Relaxed structures from a DFT study of interstitial H in a stack of amorphous ZrO2 between TiN(001) electrodes with 5.2 more O per nm²

They can include metastable forms and reference structures, such as a clean host or a free molecule. Learned potentials proposed many of the starting structures, and made any amorphous part.

A periodic cell (HN65O116Ti65Zr52), relaxed in r2SCAN:
299
Lattice="10.79 0 0 0 10.79 0 -0.3467 -0.4592 28.3002" pbc="T T T"
Ti 5.03 5.834 0.01
Ti 2.495 7.511 0.037
Ti 6.689 8.261 0.023
N 10.39 0.405 0.101
N 7.928 2.059 0.114
N 1.284 2.933 0.142
N 5.443 3.731 0.143
N 2.927 5.438 0.11
N 7.101 6.22 0.137
N 0.451 7.136 0.099
N 8.763 8.709 0.136
N 6.255 10.365 0.113
N 3.769 1.248 0.224
N 9.607 4.548 0.15
N 4.582 7.876 0.238
Ti 4.187 9.92 0.163
N 2.129 9.512 0.254
N 10.003 2.483 2.147
N 3.347 3.331 2.143
N 8.345 -0.001 2.159
Ti 10.42 0.393 2.164
N 1.687 0.832 2.18
Ti 3.738 1.272 2.233
N 5.851 1.659 2.163
Ti 7.949 2.081 2.194
Ti 1.267 2.885 2.204
Ti 5.445 3.737 2.215
N 7.517 4.144 2.173
Ti 9.595 4.568 2.184
N 0.862 4.995 2.151
Ti 2.913 5.381 2.219
N 5.017 5.804 2.171
Ti 7.125 6.21 2.226
N 9.175 6.643 2.162
Ti 0.425 7.09 2.191
N 2.512 7.47 2.176
N 6.688 8.298 2.179
Ti 8.794 8.729 2.181
N 0.034 9.141 2.225
N 4.188 9.96 2.232
Ti 6.293 10.381 2.233
Ti 4.6 7.859 2.253
Ti 2.058 9.568 2.257
Ti 8.343 0 4.313
N 10.413 0.416 4.308
N 3.768 1.246 4.34
Ti 5.856 1.657 4.297
N 7.926 2.072 4.3
Ti 9.997 2.484 4.302
N 1.278 2.908 4.321
Ti 3.35 3.325 4.322
N 5.432 3.734 4.307
Ti 7.518 4.141 4.318
N 9.584 4.566 4.305
Ti 0.858 4.989 4.315
N 2.934 5.396 4.314
Ti 5.014 5.813 4.302
N 7.097 6.223 4.32
Ti 9.173 6.644 4.3
N 0.445 7.062 4.323
Ti 2.51 7.475 4.331
N 4.605 7.886 4.344
Ti 6.688 8.305 4.286
N 8.752 8.714 4.317
Ti 4.191 9.961 4.304
N 6.267 10.374 4.326
Ti 1.686 0.829 4.363
Ti 0.028 9.135 4.369
N 2.108 9.55 4.363
N 8.331 0 6.442
Ti 10.408 0.425 6.438
N 5.849 1.663 6.443
Ti 7.929 2.062 6.396
N 9.997 2.487 6.438
Ti 1.272 2.905 6.421
Ti 5.417 3.725 6.391
N 7.506 4.135 6.44
Ti 9.59 4.567 6.433
Ti 2.928 5.411 6.412
N 5.013 5.804 6.43
Ti 7.114 6.228 6.423
N 9.155 6.643 6.449
Ti 0.395 7.048 6.445
Ti 8.71 8.704 6.443
Ti 6.232 10.368 6.444
N 1.699 0.831 6.491
Ti 3.787 1.225 6.453
N 3.346 3.321 6.469
N 0.863 4.983 6.464
N 2.521 7.478 6.477
Ti 4.646 7.907 6.454
N 6.68 8.297 6.461
N 0.036 9.132 6.488
Ti 2.161 9.557 6.456
N 4.194 9.958 6.453
N 9.581 4.543 8.438
N 4.612 7.859 8.438
N 10.382 0.429 8.463
N 3.803 1.254 8.501
N 7.933 2.064 8.473
N 5.412 3.732 8.454
N 2.933 5.413 8.481
N 7.089 6.14 8.453
N 0.405 7.054 8.521
N 8.746 8.751 8.477
N 6.254 10.422 8.467
N 1.263 2.901 8.584
Ti 7.532 4.089 8.632
N 2.159 9.567 8.626
Ti 8.315 0.048 8.726
Ti 1.698 0.816 8.693
Ti 3.368 3.327 8.71
Ti 0.843 5.031 8.743
Ti 5.002 5.76 8.714
Ti 2.562 7.477 8.68
Ti -0.028 9.117 8.659
Ti 5.808 1.721 8.791
Ti 9.994 2.496 8.841
Ti 9.037 6.664 9.012
Ti 6.682 8.271 9.04
Ti 4.395 9.925 9.122
O 7.674 7.527 10.405
O 5.614 8.977 10.439
O 8.161 0.108 10.526
O 1.504 0.816 10.515
O 7.631 3.91 10.473
O 5.067 5.8 10.491
O 2.669 7.678 10.519
O 0.022 9.205 10.506
O 5.885 1.943 10.592
O 3.28 3.243 10.564
O 0.967 4.886 10.555
O 9.37 5.962 10.644
O 10.031 2.546 10.651
O 3.872 10.521 10.846
Zr 2.034 9.608 11.208
Zr 1.339 2.874 11.313
Zr 7.297 5.665 11.564
Zr 7.851 2.038 11.722
Zr 9.256 9.571 11.98
Zr 3.893 6.708 12.054
Zr 4.6 2.763 12.254
Zr 10.623 5.749 12.252
Zr 5.465 9.892 12.335
O 7.385 9.092 12.521
O 9.281 0.693 12.583
O 6.221 4.044 12.568
O 9.984 7.71 12.639
O 2.573 1.958 12.708
O 5.897 6.706 12.655
O 3.719 8.696 12.68
O 6.162 1.019 12.838
O 0.894 4.071 12.933
O 3.695 4.713 12.873
O 8.759 5.134 12.95
O 1.74 6.774 12.862
O 1.004 9.933 12.884
O 8.271 2.62 13.621
O 4.02 0.021 13.941
O 3.954 6.67 14.233
Zr 0.43 8.203 14.244
O 9.277 9.464 14.218
Zr 2.029 0.67 14.254
O 4.727 2.825 14.273
Zr 2.152 5.27 14.306
Zr 5.379 5.067 14.374
O 5.827 9.175 14.384
O 0.09 6.039 14.488
Zr 7.525 8.157 14.499
Zr 9.138 0.935 14.626
O 0.275 1.529 14.701
O 7.158 6.154 14.725
Zr 8.402 4.287 14.919
Zr 3.854 8.754 14.933
Zr 5.395 1.086 15.142
O 1.953 9.466 15.162
O 7.323 0.827 15.748
O 6.645 3.93 15.791
O 1.312 4.175 15.838
O 2.104 6.708 15.919
O 2.479 1.515 16.007
O 9.278 2.694 16.045
O 10.563 8.047 16.09
O 4.316 4.988 16.208
O 9.053 5.559 16.433
O 9.687 0.039 16.505
O 4.553 10.318 16.454
O 4.6 7.77 16.56
O 7.362 8.239 16.563
Zr 0.535 2.495 16.727
Zr 0.284 5.879 16.7
O 4.859 2.039 16.843
Zr 3.397 6.391 17.513
Zr 5.49 3.769 17.612
H -0.07 4.16 17.583
Zr 0.051 9.424 17.58
Zr 8.373 1.054 17.678
O 1.054 0.487 17.801
Zr 5.673 9.056 17.792
Zr 3.275 1.012 17.906
Zr 8.125 6.644 17.867
O 9.973 7.488 18.337
O 1.484 6 18.42
O 6.94 -0.133 18.503
O 1.892 2.67 18.5
O 7.176 2.686 18.463
O 1.819 8.805 18.48
O 9.841 2.228 18.604
O 6.581 5.465 18.598
O 4.005 4.816 18.687
O 4.429 7.639 19.037
O 4.461 10.306 19.022
O 7.119 8.024 19.145
O 9.672 10.316 19.074
O 4.42 2.251 19.229
O 9.201 5.32 19.237
Zr 0.388 1.161 19.713
O 2.358 0.409 19.942
Zr 2.923 3.693 20.006
Zr 8.189 3.712 19.972
Zr 0.08 6.554 19.986
Zr 3.042 9.079 20.017
Zr 5.931 0.933 20.177
Zr 5.903 6.69 20.417
Zr 8.223 9.395 20.517
O 8.039 0.74 20.759
O 10.015 8.229 20.826
O 6.454 2.754 21.01
O 1.666 7.67 21.01
O 6.234 9.801 21.03
O 1.273 2.582 21.09
O 1.734 5.111 21.097
O 7.22 5.109 21.243
O 9.481 2.945 21.336
O 4.533 5.328 21.32
O 0.228 0.242 21.631
O 7.289 7.591 21.616
O 4.378 7.844 21.6
O 3.668 2.974 21.716
O 10.044 5.617 21.66
O 4.656 0.675 21.832
Zr 2.629 1.125 21.981
O 2.741 9.796 22.001
Zr 2.887 6.362 22.322
Zr 0.517 8.956 22.345
Zr 5.552 3.818 22.428
Zr 0.287 4.042 22.401
Zr 9.045 1.157 22.534
O 8.877 9.772 22.475
Zr 8.264 6.213 22.743
Zr 5.009 9.581 22.659
O 7.74 2.36 23.564
O 10 7.661 23.577
O 1.935 7.752 23.577
O 10.416 2.51 23.723
O 6.704 5.105 23.74
O 1.466 5.16 23.805
O 2.139 1.803 23.853
O 9.535 4.957 24.045
O 3.992 5.679 23.964
O 6.614 9.93 23.989
O 1.081 10.094 24.049
O 4.9 2.875 24.068
O 7.531 7.395 24.307
O 3.969 -0.216 24.392
O 9.464 0.272 24.448
O 4.645 8.222 24.401
Zr 8.599 9.187 24.484
Zr 5.713 6.527 24.917
Zr 0.481 1.055 24.988
Zr 8.645 3.339 24.96
Zr 3.813 1.753 25.15
Zr 2.48 9.017 25.052
Zr -0.24 6.43 25.259
Zr 2.721 5.168 25.556
Zr 5.647 9.802 25.79
O 9.967 8.265 26.041
O 1.989 7.085 26.212
O 9.819 2.169 26.317
O 3.174 3.36 26.346
O 0.693 4.761 26.321
O 7.755 10.077 26.339
O 5.327 1.005 26.421
O 2.028 1.165 26.365
O 7.224 3.636 26.361
O 4.619 5.61 26.436
O 8.969 5.89 26.402
O 6.18 7.873 26.493
O 0.839 9.957 26.534
O 3.76 9.395 26.626
Ti -0.243 8.8 27.763
Ti 1.434 0.319 27.978
Ti 7.152 3.676 28.12
Ti 7.97 10.305 28.131
Ti 9.674 2.053 28.168
Ti 2.964 2.865 28.218
Ti 0.524 4.53 28.154
Ti 8.827 6.189 28.164
Ti 5.489 1.23 28.289

A periodic cell (HN65O116Ti65Zr52), relaxed in r2SCAN:
299
Lattice="10.79 0 0 0 10.79 0 -0.3467 -0.4592 28.3002" pbc="T T T"
Ti 3.342 3.36 -0.002
Ti 5.055 5.859 0.049
Ti 6.702 8.284 0.049
N 10.409 0.426 0.09
N 7.942 2.078 0.11
N 1.302 2.944 0.133
N 2.947 5.466 0.112
N 7.119 6.234 0.146
N 0.46 7.159 0.093
Ti 2.511 7.532 0.064
N 8.782 8.728 0.135
N 6.268 10.381 0.107
N 3.774 1.271 0.211
N 5.467 3.752 0.152
N 9.623 4.562 0.153
N 4.598 7.9 0.242
Ti 4.195 9.943 0.17
N 2.142 9.538 0.257
N 10.019 2.503 2.145
N 8.362 0.021 2.153
Ti 10.437 0.416 2.166
N 1.703 0.855 2.184
Ti 3.751 1.289 2.232
N 5.866 1.68 2.162
Ti 7.967 2.1 2.195
Ti 1.276 2.901 2.209
N 3.365 3.354 2.152
Ti 5.474 3.756 2.226
N 7.535 4.164 2.178
Ti 9.607 4.585 2.19
N 0.879 5.015 2.151
Ti 2.931 5.409 2.228
N 5.034 5.826 2.186
Ti 7.142 6.232 2.238
N 9.191 6.663 2.162
Ti 0.438 7.113 2.197
N 2.527 7.493 2.182
N 6.705 8.32 2.183
Ti 8.81 8.752 2.188
N 0.049 9.163 2.22
N 4.202 9.984 2.232
Ti 6.307 10.405 2.233
Ti 4.616 7.888 2.26
Ti 2.075 9.593 2.262
Ti 8.356 0.024 4.316
N 10.43 0.441 4.301
N 3.785 1.27 4.343
Ti 5.87 1.681 4.301
N 7.941 2.097 4.3
Ti 10.013 2.509 4.306
N 1.296 2.932 4.324
Ti 3.369 3.35 4.319
N 5.45 3.759 4.319
Ti 7.532 4.166 4.333
N 9.6 4.589 4.309
Ti 0.878 5.012 4.321
N 2.951 5.42 4.326
Ti 5.031 5.837 4.312
N 7.114 6.247 4.336
Ti 9.19 6.666 4.3
N 0.461 7.084 4.326
Ti 2.526 7.496 4.336
Ti 6.705 8.326 4.288
N 8.768 8.736 4.312
Ti 4.208 9.983 4.302
N 6.282 10.398 4.323
Ti 1.704 0.852 4.369
N 4.62 7.909 4.354
Ti 0.045 9.157 4.369
N 2.125 9.573 4.366
N 8.346 0.028 6.436
Ti 10.433 0.455 6.42
Ti 7.942 2.099 6.393
N 10.014 2.514 6.447
Ti 1.292 2.934 6.422
Ti 5.435 3.757 6.406
Ti 9.604 4.595 6.436
Ti 2.949 5.438 6.423
Ti 7.13 6.256 6.434
Ti 0.411 7.064 6.445
Ti 8.726 8.719 6.424
Ti 6.238 10.388 6.431
N 1.719 0.856 6.492
Ti 3.803 1.25 6.458
N 5.866 1.691 6.453
N 3.366 3.348 6.479
N 7.521 4.169 6.462
N 0.882 5.006 6.477
N 5.035 5.832 6.463
N 9.171 6.667 6.456
N 2.536 7.499 6.489
Ti 4.662 7.927 6.461
N 6.695 8.321 6.462
N 0.053 9.154 6.477
Ti 2.181 9.576 6.458
N 4.207 9.98 6.461
N 10.398 0.459 8.443
N 9.601 4.562 8.444
N 8.762 8.778 8.449
N 6.264 10.433 8.447
N 3.823 1.277 8.503
N 7.949 2.094 8.492
N 5.43 3.767 8.481
N 2.961 5.436 8.508
N 7.118 6.206 8.526
N 0.411 7.071 8.534
N 4.625 7.884 8.453
Ti 8.339 0.063 8.631
N 1.279 2.927 8.597
Ti 7.55 4.121 8.636
Ti -0.018 9.148 8.616
N 2.171 9.585 8.64
Ti 1.711 0.851 8.661
Ti 3.4 3.364 8.71
Ti 0.848 5.038 8.733
Ti 5.023 5.811 8.741
Ti 2.568 7.486 8.684
Ti 5.822 1.737 8.771
Ti 10.002 2.506 8.788
Ti 9.078 6.703 9.017
Ti 6.735 8.324 9.05
Ti 4.418 9.925 9.098
O 5.633 9.015 10.437
O 8.132 0.079 10.458
O 1.504 0.856 10.503
O 7.608 3.928 10.502
O 2.668 7.672 10.544
O 7.828 7.703 10.475
O 0.001 9.27 10.461
O 5.938 1.923 10.599
O 9.989 2.525 10.647
O 3.303 3.261 10.579
O 0.941 4.875 10.575
O 5.148 5.89 10.572
O 9.301 5.899 10.656
O 3.849 10.511 10.85
Zr 1.996 9.619 11.124
Zr 1.35 2.877 11.289
Zr 7.97 1.99 11.531
Zr 7.258 5.705 11.526
Zr 9.088 9.429 11.828
Zr 3.864 6.697 12.104
Zr 4.643 2.77 12.244
Zr 10.584 5.731 12.234
Zr 5.376 9.923 12.326
O 9.234 0.544 12.508
O 10.092 7.72 12.456
O 7.25 9.097 12.544
O 6.173 4.109 12.629
O 2.573 1.97 12.693
O 3.717 8.661 12.721
O 5.996 6.751 12.85
O 6.062 1.018 12.889
O 3.644 4.711 12.915
O 1.757 6.693 12.861
O 1.059 9.934 12.865
O 0.839 4.06 12.986
O 8.669 5.287 13.036
O 8.323 2.602 13.477
O 3.956 -0.004 13.967
Zr 1.999 0.636 14.144
O 9.2 9.309 14.148
Zr 0.342 8.282 14.16
O 4.666 2.803 14.277
Zr 2.059 5.239 14.334
O 3.913 6.645 14.277
Zr 5.325 5.022 14.416
Zr 7.329 8.041 14.414
Zr 9.048 0.875 14.497
O 0.209 1.495 14.54
O 0.077 6.145 14.486
O 5.751 9.209 14.459
Zr 8.334 4.222 14.889
Zr 3.783 8.723 14.949
O 7.055 6.077 15.016
Zr 5.361 1.059 15.096
O 1.899 9.444 15.156
O 7.305 0.735 15.707
O 6.597 3.773 15.775
O 9.189 2.607 15.945
O 2.343 1.462 15.971
O 2.101 6.658 15.963
O 1.003 4.161 16.074
O 10.584 8.132 16.081
O 4.267 4.923 16.259
O 9.813 0.141 16.418
Zr 0.419 2.218 16.537
O 9.118 5.4 16.453
O 4.454 10.326 16.505
O 4.556 7.751 16.589
O 7.324 8.218 16.551
Zr 0.213 6.137 16.691
O 4.759 2.022 16.798
Zr 3.394 6.339 17.543
Zr 8.343 1.034 17.598
Zr 5.47 3.69 17.623
Zr 0.04 9.487 17.602
Zr 8.038 6.596 17.736
Zr 5.659 9.022 17.797
O 1.075 0.549 17.88
Zr 3.296 0.936 17.873
H 1.848 3.724 17.976
O 9.953 7.417 18.244
O 6.864 -0.119 18.435
O 9.911 2.234 18.41
O 7.221 2.665 18.406
O 1.425 5.917 18.406
O 1.913 2.886 18.471
O 1.771 8.808 18.495
O 6.588 5.417 18.58
O 4.032 4.789 18.73
O 4.417 10.261 19.039
O 9.541 10.305 18.963
O 4.409 7.592 19.068
O 7.116 7.962 19.111
O 4.447 2.212 19.203
O 9.243 5.253 19.177
Zr 0.375 1.331 19.796
O 2.35 0.532 19.942
Zr 8.221 3.692 19.938
Zr 0.059 6.506 19.962
Zr 3.016 9.042 20.026
Zr 5.925 0.87 20.167
Zr 3.146 3.73 20.241
Zr 5.913 6.623 20.42
Zr 8.21 9.334 20.507
O 7.996 0.658 20.756
O 10.005 8.191 20.757
O 6.476 2.713 20.936
O 1.647 7.627 21.002
O 6.221 9.71 20.99
O 1.419 2.615 21.137
O 9.634 2.773 21.108
O 1.818 5.102 21.15
O 7.29 5.049 21.26
O 4.574 5.211 21.329
O 0.163 0.254 21.557
O 10.063 5.536 21.636
O 7.302 7.533 21.59
O 4.387 7.78 21.63
O 4.67 0.58 21.817
O 3.829 2.873 21.845
O 2.662 9.767 21.937
Zr 2.67 1.07 22.031
Zr 0.497 8.925 22.332
Zr 2.917 6.377 22.391
Zr 9.046 1.12 22.48
Zr 5.743 3.693 22.523
Zr 0.363 4.051 22.459
O 8.928 9.72 22.462
Zr 5.053 9.524 22.688
Zr 8.31 6.211 22.769
O 7.711 2.49 23.388
O 10.386 2.498 23.643
O 10.022 7.616 23.56
O 1.949 7.791 23.578
O 2.118 1.85 23.847
O 6.77 5.105 23.778
O 1.5 5.152 23.818
O 4.013 5.689 24.007
O 6.629 9.957 23.97
O 1.011 10.118 23.999
O 9.575 4.939 24.057
O 4.983 2.837 24.151
O 3.913 -0.222 24.33
O 7.541 7.428 24.278
O 9.381 0.338 24.416
O 4.699 8.22 24.405
Zr 8.63 9.185 24.51
Zr 8.615 3.343 24.927
Zr 0.448 1.082 24.969
Zr 5.737 6.528 24.952
Zr 2.411 9.06 25.107
Zr 3.801 1.742 25.185
Zr -0.23 6.424 25.326
Zr 2.748 5.165 25.62
Zr 5.662 9.793 25.796
O 9.959 8.277 26.024
O 1.986 7.108 26.206
O 2.006 1.115 26.303
O 9.823 2.207 26.279
O 7.243 3.633 26.347
O 0.715 4.775 26.336
O 7.765 10.075 26.329
O 5.326 0.987 26.413
O 3.17 3.338 26.369
O 8.962 5.897 26.406
O 4.637 5.613 26.457
O 6.202 7.877 26.498
O 0.845 9.922 26.516
O 3.767 9.413 26.607
Ti -0.239 8.802 27.79
Ti 1.442 0.329 27.969
Ti 7.167 3.691 28.124
Ti 7.989 10.32 28.137
Ti 9.693 2.074 28.165
Ti 0.538 4.541 28.187
Ti 8.836 6.208 28.19
Ti 5.507 1.242 28.296

A periodic cell (HN65O116Ti65Zr52), relaxed in r2SCAN:
299
Lattice="10.79 0 0 0 10.79 0 -0.3467 -0.4592 28.3002" pbc="T T T"
Ti 5.849 1.711 0.001
Ti 3.332 3.365 0
Ti 5.05 5.864 0.045
Ti 6.691 8.29 0.032
N 10.407 0.426 0.091
N 7.937 2.084 0.114
N 1.295 2.953 0.141
N 2.938 5.472 0.119
N 7.11 6.241 0.147
N 0.455 7.167 0.099
Ti 2.504 7.538 0.05
N 8.774 8.736 0.135
N 6.259 10.387 0.108
N 3.77 1.277 0.215
N 5.463 3.758 0.156
N 9.617 4.564 0.155
N 4.592 7.904 0.243
Ti 4.188 9.949 0.168
N 2.132 9.545 0.257
N 10.014 2.509 2.15
N 8.357 0.028 2.157
Ti 10.434 0.42 2.169
N 1.698 0.861 2.19
Ti 3.746 1.294 2.236
N 5.862 1.687 2.166
Ti 7.964 2.107 2.198
Ti 1.271 2.908 2.214
N 3.361 3.361 2.157
Ti 5.471 3.764 2.228
N 7.531 4.171 2.183
Ti 9.601 4.591 2.193
N 0.874 5.022 2.157
Ti 2.926 5.418 2.232
N 5.029 5.833 2.188
Ti 7.135 6.24 2.239
N 9.186 6.67 2.165
Ti 0.436 7.122 2.2
N 2.523 7.5 2.187
N 6.699 8.326 2.182
Ti 8.804 8.76 2.19
N 0.045 9.169 2.229
N 4.197 9.99 2.234
Ti 6.301 10.409 2.236
Ti 4.611 7.895 2.262
Ti 2.07 9.598 2.264
Ti 8.353 0.031 4.321
N 10.427 0.448 4.305
N 3.783 1.278 4.346
Ti 5.868 1.69 4.305
N 7.939 2.104 4.304
Ti 10.011 2.516 4.309
N 1.293 2.94 4.328
Ti 3.366 3.358 4.325
N 5.448 3.767 4.323
Ti 7.53 4.173 4.338
N 9.598 4.596 4.314
Ti 0.876 5.02 4.327
N 2.95 5.428 4.331
Ti 5.029 5.845 4.317
N 7.112 6.254 4.338
Ti 9.187 6.673 4.302
N 0.459 7.091 4.33
Ti 2.524 7.504 4.344
Ti 6.703 8.333 4.292
N 8.765 8.744 4.315
Ti 4.206 9.99 4.306
N 6.279 10.405 4.326
Ti 1.702 0.86 4.375
N 4.618 7.917 4.356
Ti 0.043 9.165 4.375
N 2.123 9.58 4.369
N 8.346 0.036 6.442
Ti 10.431 0.465 6.426
Ti 7.942 2.108 6.398
Ti 1.29 2.945 6.427
Ti 5.437 3.767 6.411
Ti 9.604 4.604 6.442
Ti 2.951 5.447 6.429
Ti 7.132 6.262 6.438
Ti 8.726 8.726 6.427
Ti 6.238 10.397 6.433
N 1.719 0.866 6.495
Ti 3.803 1.26 6.461
N 5.866 1.7 6.459
N 10.013 2.523 6.451
N 3.367 3.358 6.485
N 7.521 4.177 6.468
N 0.882 5.015 6.484
N 5.036 5.84 6.472
N 9.171 6.674 6.459
Ti 0.411 7.07 6.45
N 2.536 7.507 6.496
Ti 4.664 7.934 6.462
N 6.696 8.329 6.467
N 0.052 9.162 6.483
Ti 2.182 9.584 6.464
N 4.208 9.989 6.467
N 10.397 0.469 8.448
N 3.823 1.29 8.503
N 7.95 2.102 8.499
N 5.432 3.779 8.491
N 9.601 4.574 8.455
N 2.968 5.448 8.52
N 7.123 6.211 8.522
N 0.41 7.078 8.543
N 4.632 7.89 8.455
N 8.763 8.784 8.455
N 6.266 10.442 8.45
Ti 8.337 0.075 8.636
N 1.28 2.938 8.602
Ti 7.553 4.127 8.642
Ti -0.019 9.155 8.613
N 2.174 9.596 8.643
Ti 1.716 0.866 8.652
Ti 3.403 3.38 8.711
Ti 0.847 5.049 8.739
Ti 5.034 5.823 8.747
Ti 2.575 7.493 8.683
Ti 5.818 1.747 8.77
Ti 10.004 2.514 8.807
Ti 9.079 6.705 9.035
Ti 6.745 8.322 9.044
Ti 4.43 9.927 9.094
O 5.649 9.011 10.437
O 8.125 0.087 10.467
O 1.518 0.87 10.501
O 7.611 3.926 10.518
O 2.697 7.696 10.546
O 7.843 7.685 10.469
O 0.01 9.282 10.461
O 5.925 1.931 10.604
O 3.307 3.279 10.585
O 0.942 4.887 10.584
O 5.199 5.931 10.596
O 10.003 2.536 10.655
O 9.304 5.885 10.688
O 3.87 10.523 10.843
Zr 2.007 9.648 11.102
Zr 1.358 2.891 11.29
Zr 7.946 1.988 11.552
Zr 7.29 5.699 11.551
Zr 9.112 9.446 11.826
Zr 3.904 6.737 12.09
Zr 4.648 2.79 12.25
Zr 10.594 5.734 12.254
Zr 5.424 9.956 12.307
O 9.25 0.557 12.504
O 10.121 7.727 12.461
O 7.279 9.079 12.523
O 2.579 1.983 12.696
O 6.207 4.105 12.66
O 3.793 8.678 12.722
O 1.792 6.732 12.838
O 6.138 1.041 12.883
O 3.698 4.744 12.9
O 1.081 9.957 12.853
O 0.887 4.088 13
O 6.085 6.715 12.96
O 8.684 5.313 13.1
O 8.362 2.608 13.491
O 3.994 0.033 13.947
Zr 2.024 0.641 14.144
Zr 0.381 8.308 14.144
O 9.229 9.333 14.142
O 4.663 2.799 14.272
Zr 2.136 5.317 14.293
O 3.932 6.667 14.265
Zr 5.368 5.042 14.433
Zr 7.36 8.058 14.422
O 5.804 9.245 14.428
Zr 9.078 0.879 14.497
O 0.137 6.147 14.502
O 0.235 1.467 14.563
Zr 8.359 4.185 14.92
Zr 3.847 8.753 14.95
Zr 5.386 1.062 15.105
O 1.955 9.428 15.107
O 7.09 6.118 15.227
O 7.337 0.737 15.711
O 6.597 3.749 15.761
O 2.312 1.394 16.033
O 9.243 2.612 15.957
O 2.12 6.651 15.973
O 1.152 4.1 16.123
O -0.189 8.167 16.061
O 4.225 4.898 16.223
O 9.846 0.168 16.444
O 9.202 5.338 16.458
O 7.349 8.313 16.538
O 4.502 10.286 16.462
O 4.597 7.717 16.577
Zr 0.391 2.018 16.657
Zr 0.209 6.218 16.704
O 4.736 1.997 16.788
H 1.884 4.013 16.759
Zr 8.29 0.986 17.617
Zr 5.448 3.668 17.619
Zr 3.396 6.352 17.554
Zr 7.94 6.572 17.579
Zr -0.034 9.421 17.672
Zr 5.619 9.038 17.81
Zr 3.241 0.977 17.941
O 1.035 0.412 17.954
O 9.91 7.371 18.196
O 6.775 -0.096 18.431
O 9.876 2.145 18.447
O 7.213 2.656 18.39
O 1.405 5.912 18.395
O 1.867 2.661 18.543
O 6.523 5.421 18.471
O 1.693 8.726 18.551
O 3.987 4.768 18.701
O 9.363 10.199 18.91
O 4.346 10.257 19.017
O 4.365 7.598 19.062
O 7.099 7.911 19.071
O 4.453 2.222 19.186
O 9.216 5.216 19.166
Zr 0.403 1.344 19.844
Zr 8.221 3.665 19.932
O 2.345 0.445 20.035
Zr 0.005 6.458 19.951
Zr 2.969 3.667 20.082
Zr 2.982 9.022 20.054
Zr 5.897 0.871 20.184
Zr 5.88 6.622 20.405
Zr 8.145 9.28 20.508
O 9.946 8.137 20.737
O 7.939 0.601 20.774
O 6.481 2.709 20.929
O 6.127 9.658 20.927
O 1.596 7.635 21.04
O 9.604 2.721 21.111
O 1.748 5.086 21.099
O 1.364 2.576 21.209
O 7.248 5.056 21.198
O 4.548 5.233 21.328
O 0.114 0.173 21.54
O 10.006 5.492 21.637
O 7.242 7.527 21.608
O 4.347 7.746 21.613
O 3.763 2.883 21.713
O 4.748 0.638 21.894
O 2.817 9.752 22.008
Zr 2.728 1.067 22.063
Zr 5.639 3.716 22.439
Zr 2.878 6.34 22.355
Zr 0.419 8.876 22.353
Zr 9.02 1.069 22.48
Zr 0.325 4.023 22.472
O 8.886 9.668 22.466
Zr 5.003 9.501 22.667
Zr 8.255 6.17 22.753
O 7.706 2.415 23.413
O 9.98 7.586 23.553
O 1.899 7.741 23.586
O 10.37 2.463 23.651
O 6.69 5.095 23.719
O 1.472 5.109 23.804
O 2.112 1.83 23.859
O 3.966 5.692 24
O 6.604 9.918 23.976
O 1.032 10.096 23.977
O 4.891 2.848 24.079
O 9.522 4.913 24.069
O 7.516 7.38 24.285
O 3.924 -0.21 24.363
O 9.394 0.279 24.41
O 4.638 8.216 24.402
Zr 8.576 9.161 24.517
Zr 8.607 3.279 24.922
Zr 5.698 6.52 24.932
Zr 0.451 1.041 24.967
Zr 2.432 9.03 25.067
Zr 3.792 1.755 25.198
Zr -0.269 6.41 25.32
Zr 2.726 5.166 25.613
Zr 5.634 9.809 25.793
O 9.951 8.277 26.013
O 1.992 7.103 26.221
O 1.991 1.141 26.32
O 9.816 2.168 26.285
O 7.237 3.635 26.341
O 0.695 4.779 26.336
O 7.747 10.085 26.331
O 5.329 1.009 26.415
O 3.165 3.351 26.379
O 8.944 5.918 26.424
O 4.625 5.61 26.451
O 6.18 7.884 26.485
O 0.843 9.931 26.501
O 3.748 9.413 26.613
Ti -0.24 8.812 27.772
Ti 1.436 0.333 27.965
Ti 7.165 3.697 28.116
Ti 7.979 10.323 28.135
Ti 9.69 2.074 28.168
Ti 0.529 4.547 28.191
Ti 8.827 6.219 28.204
